Relaxed crystal structures

Hf2TiSiO8 (I-4m2), relaxed in r2SCAN+rVV10:
{"group": "I-4m2", "cell": {"a": 6.658, "c": 6.167}, "sites": [["Hf", "2a", 0, 0, 0], ["Hf", "2c", 0, 0.5, 0.25], ["Si", "2b", 0, 0, 0.5], ["Ti", "2d", 0, 0.5, 0.75], ["O", "8i", 0, 0.1838, 0.3248], ["O", "8i", 0, 0.3068, 0.9507]]}

Hf8TiSi7O32 (I-42m), relaxed in r2SCAN+rVV10:
{"group": "I-42m", "cell": {"a": 9.315, "c": 12.035}, "sites": [["Ti", "2a", 0, 0, 0], ["Si", "2b", 0, 0, 0.5], ["Si", "4d", 0, 0.5, 0.25], ["Si", "8i", 0.2486, 0.2486, 0.1221], ["Hf", "4e", 0, 0, 0.2536], ["Hf", "4c", 0, 0.5, 0], ["Hf", "8i", 0.2523, 0.2523, 0.8705], ["O", "8i", 0.098, 0.098, 0.8982], ["O", "8i", 0.0921, 0.0921, 0.4106], ["O", "16j", 0.5898, 0.0945, 0.1605], ["O", "8i", 0.3415, 0.3415, 0.2097], ["O", "8i", 0.1568, 0.1568, 0.2136], ["O", "16j", 0.3398, 0.155, 0.0329]]}

Hf4TiSi3O16 (Cm), relaxed in r2SCAN+rVV10:
{"group": "Cm", "cell": {"a": 8.963, "b": 6.608, "c": 8.987, "beta": 94.89}, "sites": [["Ti", "2a", 0, 0, 0], ["Si", "2a", 0.4988, 0, 0.4976], ["Si", "2a", 0.6282, 0, 0.1239], ["Si", "2a", 0.1205, 0, 0.6233], ["Hf", "2a", 0.2544, 0, 0.2519], ["Hf", "2a", 0.745, 0, 0.7456], ["Hf", "2a", 0.3732, 0, 0.8669], ["Hf", "2a", 0.875, 0, 0.3784], ["O", "4b", 0.9003, 0.1937, 0.8957], ["O", "2a", 0.0041, 0, 0.1986], ["O", "2a", 0.1986, 0, 0.0024], ["O", "4b", 0.4091, 0.1845, 0.4102], ["O", "2a", 0.4957, 0, 0.6781], ["O", "2a", 0.6798, 0, 0.4952], ["O", "4b", 0.7195, 0.1844, 0.212], ["O", "2a", 0.4485, 0, 0.1306], ["O", "2a", 0.6275, 0, 0.9411], ["O", "4b", 0.207, 0.1844, 0.7129], ["O", "2a", 0.9383, 0, 0.6242], ["O", "2a", 0.1287, 0, 0.4446]]}

GaHf2NbO8 (I-4), relaxed in r2SCAN:
{"group": "I-4", "cell": {"a": 4.964, "c": 10.434}, "sites": [["Ga", "2a", 0, 0, 0], ["Nb", "2c", 0, 0.5, 0.25], ["Hf", "2b", 0, 0, 0.5], ["Hf", "2d", 0, 0.5, 0.75], ["O", "8g", 0.2551, 0.2, 0.0905], ["O", "8g", 0.8117, 0.7761, 0.3362]]}

Hf2TiSiO8 (I-4), relaxed in r2SCAN+rVV10:
{"group": "I-4", "cell": {"a": 4.833, "c": 10.388}, "sites": [["Si", "2a", 0, 0, 0], ["Ti", "2c", 0, 0.5, 0.25], ["Hf", "2b", 0, 0, 0.5], ["Hf", "2d", 0, 0.5, 0.75], ["O", "8g", 0.2375, 0.1744, 0.081], ["O", "8g", 0.8272, 0.7883, 0.3335]]}

Hf3TiO8 (P2), relaxed in r2SCAN:
{"group": "P2", "cell": {"a": 4.828, "b": 5.672, "c": 5.134, "beta": 91.26}, "sites": [["Ti", "1a", 0, 0.175, 0], ["Hf", "1b", 0, 0.8247, 0.5], ["Hf", "1c", 0.5, 0.6796, 0], ["Hf", "1d", 0.5, 0.3103, 0.5], ["O", "2e", 0.2277, 0.8955, 0.1733], ["O", "2e", 0.2191, 0.1088, 0.6899], ["O", "2e", 0.2594, 0.3797, 0.1619], ["O", "2e", 0.2813, 0.6021, 0.6642]]}
